Relaxed structures from a DFT study of CH3C(CH)NH2 adsorbed on Al/Ni-terminated NiAl(110)

They can include metastable forms and reference structures, such as a clean host or a free molecule. Learned potentials proposed many of the starting structures, and made any amorphous part.

A slab (Al32C3H6NNi32), relaxed in rev-vdW-DF2 with the first 32 atoms held:
74
Lattice="9.9787 0 0 -3.3262 9.408 0 0 0 25" pbc="T T F"
Ni 0 0 6
Al 2.495 0 6
Ni 4.989 0 6
Al 7.484 0 6
Al -0.832 2.352 6
Ni 1.663 2.352 6
Al 4.158 2.352 6
Ni 6.652 2.352 6
Ni -1.663 4.704 6
Al 0.832 4.704 6
Ni 3.326 4.704 6
Al 5.821 4.704 6
Al -2.495 7.056 6
Ni 0 7.056 6
Al 2.495 7.056 6
Ni 4.989 7.056 6
Al 0.832 1.176 8.037
Ni 3.326 1.176 8.037
Al 5.821 1.176 8.037
Ni 8.316 1.176 8.037
Ni 0 3.528 8.037
Al 2.495 3.528 8.037
Ni 4.989 3.528 8.037
Al 7.484 3.528 8.037
Al -0.832 5.88 8.037
Ni 1.663 5.88 8.037
Al 4.158 5.88 8.037
Ni 6.653 5.88 8.037
Ni -1.663 8.232 8.037
Al 0.832 8.232 8.037
Ni 3.326 8.232 8.037
Al 5.821 8.232 8.037
Ni -0.001 0.002 10.04
Al 4.159 2.344 10.027
Ni 3.324 4.706 10.015
Al -2.484 7.053 10.023
Ni 0.009 7.063 10.017
Al 2.499 7.054 10.047
Ni 4.989 7.054 10.017
Al -0.816 9.405 10.042
Ni 1.667 9.406 10.026
Al 7.489 0 10.079
Ni 6.681 2.345 10.074
Al -0.827 2.354 10.084
Ni 1.639 2.374 10.066
Al 0.82 4.697 10.094
Al 5.809 4.706 10.054
Ni 8.305 4.665 10.098
Ni 4.946 3.496 11.949
Ni 6.668 5.928 11.938
Ni 3.364 1.175 11.967
Ni 1.705 5.905 11.985
Ni -1.658 8.211 11.959
Ni 3.315 8.189 11.984
Al 0.919 1.114 12.062
Al 5.832 1.147 12.145
Ni 8.337 1.177 12.083
Al 2.538 3.543 12.134
Al -0.794 5.904 12.093
Al 5.814 8.217 12.135
Ni 0.085 3.509 12.179
Al 7.365 3.56 12.181
Al 4.185 5.867 12.161
Al 0.836 8.231 12.165
C -0.481 1.969 13.473
H 0.318 1.423 14.041
C -0.685 3.232 14.102
N 7.879 3.653 14.13
H 7.764 4.623 14.458
H 7.32 3.036 14.74
H 1.159 3.365 15.211
C 0.114 3.694 15.296
H 0.117 4.792 15.376
H -0.31 3.284 16.232

A slab (Al32C3H6NNi32), relaxed in rev-vdW-DF2 with the first 32 atoms held:
74
Lattice="9.9787 0 0 -3.3262 9.408 0 0 0 25" pbc="T T F"
Ni 0 0 6
Al 2.495 0 6
Ni 4.989 0 6
Al 7.484 0 6
Al -0.832 2.352 6
Ni 1.663 2.352 6
Al 4.158 2.352 6
Ni 6.652 2.352 6
Ni -1.663 4.704 6
Al 0.832 4.704 6
Ni 3.326 4.704 6
Al 5.821 4.704 6
Al -2.495 7.056 6
Ni 0 7.056 6
Al 2.495 7.056 6
Ni 4.989 7.056 6
Al 0.832 1.176 8.037
Ni 3.326 1.176 8.037
Al 5.821 1.176 8.037
Ni 8.316 1.176 8.037
Ni 0 3.528 8.037
Al 2.495 3.528 8.037
Ni 4.989 3.528 8.037
Al 7.484 3.528 8.037
Al -0.832 5.88 8.037
Ni 1.663 5.88 8.037
Al 4.158 5.88 8.037
Ni 6.653 5.88 8.037
Ni -1.663 8.232 8.037
Al 0.832 8.232 8.037
Ni 3.326 8.232 8.037
Al 5.821 8.232 8.037
Ni 0.005 0.001 10.009
Al 2.506 0.011 10.033
Al -0.822 2.34 10.04
Ni 1.675 2.351 10.021
Al 0.845 4.705 10.033
Ni 3.334 4.7 10.016
Ni -0.015 7.053 10.047
Al 2.493 7.061 10.037
Ni 1.669 9.4 10.019
Al 4.158 9.396 10.032
Al 4.162 2.346 10.053
Ni 6.662 2.373 10.079
Ni -1.655 4.696 10.12
Al 5.842 4.7 10.081
Ni 5.009 7.03 10.064
Al 7.475 7.03 10.107
Ni 0.043 3.518 11.927
Ni -1.632 8.303 11.938
Ni 8.318 1.128 11.952
Ni 3.323 1.171 11.984
Ni 4.917 3.499 11.976
Ni 1.658 5.888 11.956
Ni 3.325 8.24 11.97
Al 5.813 1.146 12.132
Al 4.068 5.898 12.094
Al 5.828 8.276 12.135
Al 0.83 1.186 12.159
Al 7.581 3.416 12.207
Al 2.481 3.529 12.165
Al -0.785 5.884 12.187
Ni 6.509 5.962 12.15
Al 0.842 8.24 12.152
C 6.638 4.465 13.602
H 5.687 4.121 14.053
C 7.089 5.692 14.131
N -1.415 5.899 14.13
H -1.194 6.84 14.484
H -0.947 5.209 14.738
H 5.305 6.285 15.189
C 6.394 6.41 15.261
H 6.612 7.49 15.255
H 6.728 6.004 16.234

A slab (Al32C3H6NNi32), relaxed in rev-vdW-DF2 with the first 32 atoms held:
74
Lattice="9.9787 0 0 -3.3262 9.408 0 0 0 25" pbc="T T F"
Ni 0 0 6
Al 2.495 0 6
Ni 4.989 0 6
Al 7.484 0 6
Al -0.832 2.352 6
Ni 1.663 2.352 6
Al 4.158 2.352 6
Ni 6.652 2.352 6
Ni -1.663 4.704 6
Al 0.832 4.704 6
Ni 3.326 4.704 6
Al 5.821 4.704 6
Al -2.495 7.056 6
Ni 0 7.056 6
Al 2.495 7.056 6
Ni 4.989 7.056 6
Al 0.832 1.176 8.037
Ni 3.326 1.176 8.037
Al 5.821 1.176 8.037
Ni 8.316 1.176 8.037
Ni 0 3.528 8.037
Al 2.495 3.528 8.037
Ni 4.989 3.528 8.037
Al 7.484 3.528 8.037
Al -0.832 5.88 8.037
Ni 1.663 5.88 8.037
Al 4.158 5.88 8.037
Ni 6.653 5.88 8.037
Ni -1.663 8.232 8.037
Al 0.832 8.232 8.037
Ni 3.326 8.232 8.037
Al 5.821 8.232 8.037
Ni 4.984 0 10.009
Al 7.483 0.012 10.032
Ni 9.972 0.009 10.019
Al -0.831 2.347 10.037
Ni 1.677 2.355 10.047
Al 0.817 4.703 10.033
Ni 8.306 4.708 10.016
Ni -0.013 7.057 10.021
Al 2.484 7.069 10.04
Al -0.843 9.397 10.033
Al 4.166 2.379 10.107
Ni 6.632 2.379 10.064
Ni 3.317 4.713 10.12
Al 5.799 4.708 10.082
Ni 4.979 7.035 10.079
Al 7.479 7.062 10.052
Ni 3.294 1.105 11.938
Ni 1.619 5.891 11.927
Ni 8.316 1.169 11.97
Ni 0.003 3.52 11.955
Ni 6.724 5.911 11.976
Ni -1.661 8.238 11.984
Ni 3.323 8.281 11.952
Al 5.813 1.133 12.136
Al 7.571 3.512 12.095
Al 5.827 8.262 12.132
Al 0.82 1.169 12.151
Ni 5.13 3.448 12.152
Al 2.446 3.524 12.185
Al -0.819 5.879 12.164
Al 4.06 5.993 12.206
Al 0.832 8.223 12.159
C 4.998 4.944 13.605
N 3.07 3.51 14.13
C 4.543 3.719 14.135
H 5.948 5.287 14.058
H 2.849 2.568 14.483
H 2.599 4.201 14.733
H 6.323 3.125 15.199
H 5.013 1.924 15.266
C 5.234 3.003 15.269
H 4.898 3.413 16.239

A slab (Al32C3H6NNi32), relaxed in rev-vdW-DF2 with the first 32 atoms held:
74
Lattice="9.9787 0 0 -3.3262 9.408 0 0 0 25" pbc="T T F"
Ni 0 0 6
Al 2.495 0 6
Ni 4.989 0 6
Al 7.484 0 6
Al -0.832 2.352 6
Ni 1.663 2.352 6
Al 4.158 2.352 6
Ni 6.652 2.352 6
Ni -1.663 4.704 6
Al 0.832 4.704 6
Ni 3.326 4.704 6
Al 5.821 4.704 6
Al -2.495 7.056 6
Ni 0 7.056 6
Al 2.495 7.056 6
Ni 4.989 7.056 6
Al 0.832 1.176 8.037
Ni 3.326 1.176 8.037
Al 5.821 1.176 8.037
Ni 8.316 1.176 8.037
Ni 0 3.528 8.037
Al 2.495 3.528 8.037
Ni 4.989 3.528 8.037
Al 7.484 3.528 8.037
Al -0.832 5.88 8.037
Ni 1.663 5.88 8.037
Al 4.158 5.88 8.037
Ni 6.653 5.88 8.037
Ni -1.663 8.232 8.037
Al 0.832 8.232 8.037
Ni 3.326 8.232 8.037
Al 5.821 8.232 8.037
Ni 9.976 0.005 10.027
Ni 1.665 2.344 10.026
Al -0.821 2.363 10.037
Ni 8.308 4.711 10.048
Ni 0.002 7.04 10.026
Al 2.488 7.042 10.04
Al -2.485 7.075 10.029
Ni 4.996 7.058 10.017
Al -0.84 9.392 10.038
Al 4.155 9.403 10.046
Ni 4.983 0.004 10.055
Al 4.171 2.358 10.11
Ni 6.654 2.352 10.091
Al 0.841 4.695 10.053
Ni 3.36 4.679 10.077
Al 5.829 4.702 10.055
Ni 8.339 1.189 11.928
Ni 6.687 5.966 11.929
Ni 3.262 1.108 11.957
Ni 0.005 3.529 11.987
Ni 1.65 5.861 11.981
Ni -1.678 8.224 11.983
Ni 3.305 8.216 11.95
Ni 5.013 3.659 12.094
Al 4.127 5.938 12.117
Al 0.815 8.203 12.148
Al 0.818 1.173 12.171
Al 5.813 1.152 12.184
Al 2.496 3.501 12.157
Al 7.512 3.518 12.174
Al -0.828 5.878 12.171
Al 5.798 8.256 12.162
C 5.917 3.738 13.833
N 5.806 1.362 14.236
H 6.13 4.709 14.303
H 4.818 1.156 14.47
H 6.387 0.631 14.668
C 6.158 2.701 14.682
H 7.678 2.195 16.109
C 6.745 2.786 16.053
H 6.984 3.825 16.312
H 6.059 2.378 16.815

A slab (Al32C3H6NNi32), relaxed in rev-vdW-DF2 with the first 32 atoms held:
74
Lattice="9.9787 0 0 -3.3262 9.408 0 0 0 25" pbc="T T F"
Ni 0 0 6
Al 2.495 0 6
Ni 4.989 0 6
Al 7.484 0 6
Al -0.832 2.352 6
Ni 1.663 2.352 6
Al 4.158 2.352 6
Ni 6.652 2.352 6
Ni -1.663 4.704 6
Al 0.832 4.704 6
Ni 3.326 4.704 6
Al 5.821 4.704 6
Al -2.495 7.056 6
Ni 0 7.056 6
Al 2.495 7.056 6
Ni 4.989 7.056 6
Al 0.832 1.176 8.037
Ni 3.326 1.176 8.037
Al 5.821 1.176 8.037
Ni 8.316 1.176 8.037
Ni 0 3.528 8.037
Al 2.495 3.528 8.037
Ni 4.989 3.528 8.037
Al 7.484 3.528 8.037
Al -0.832 5.88 8.037
Ni 1.663 5.88 8.037
Al 4.158 5.88 8.037
Ni 6.653 5.88 8.037
Ni -1.663 8.232 8.037
Al 0.832 8.232 8.037
Ni 3.326 8.232 8.037
Al 5.821 8.232 8.037
Ni 0.008 0.003 10.021
Al 2.491 -0.001 10.049
Ni 1.658 2.346 10.019
Al 4.159 2.342 10.041
Ni 6.649 2.352 10.033
Ni -1.662 4.701 10.033
Ni 3.339 4.717 10.048
Ni 0.023 7.044 10.049
Al -2.491 7.055 10.046
Al 2.504 7.054 10.045
Ni 1.668 9.392 10.045
Al 9.146 2.352 10.059
Al 0.841 4.711 10.086
Al 5.833 4.698 10.052
Ni 4.97 7.04 10.077
Al 4.161 9.405 10.067
Ni 3.321 1.181 11.98
Ni 8.324 1.181 11.989
Ni -0.006 3.509 11.995
Ni 4.992 3.503 11.964
Ni 6.673 5.881 11.977
Ni -1.678 8.232 11.979
Ni 3.339 8.262 12.013
Al 2.49 3.51 12.078
Ni 1.653 6.006 12.055
Al 5.851 8.244 12.12
Al 0.759 8.278 12.125
Al 0.831 1.177 12.164
Al 5.822 1.186 12.154
Al 7.486 3.525 12.17
Al 4.221 5.805 12.191
Al -0.833 5.872 12.153
C 2.821 6.654 13.54
H 3.157 7.729 13.739
H 1.551 4.531 14.381
C 2.892 6.032 14.793
N 2.217 4.898 15.067
H 4.303 7.45 15.594
H 2.422 4.346 15.894
C 3.72 6.582 15.922
H 4.424 5.815 16.285
H 3.08 6.878 16.769
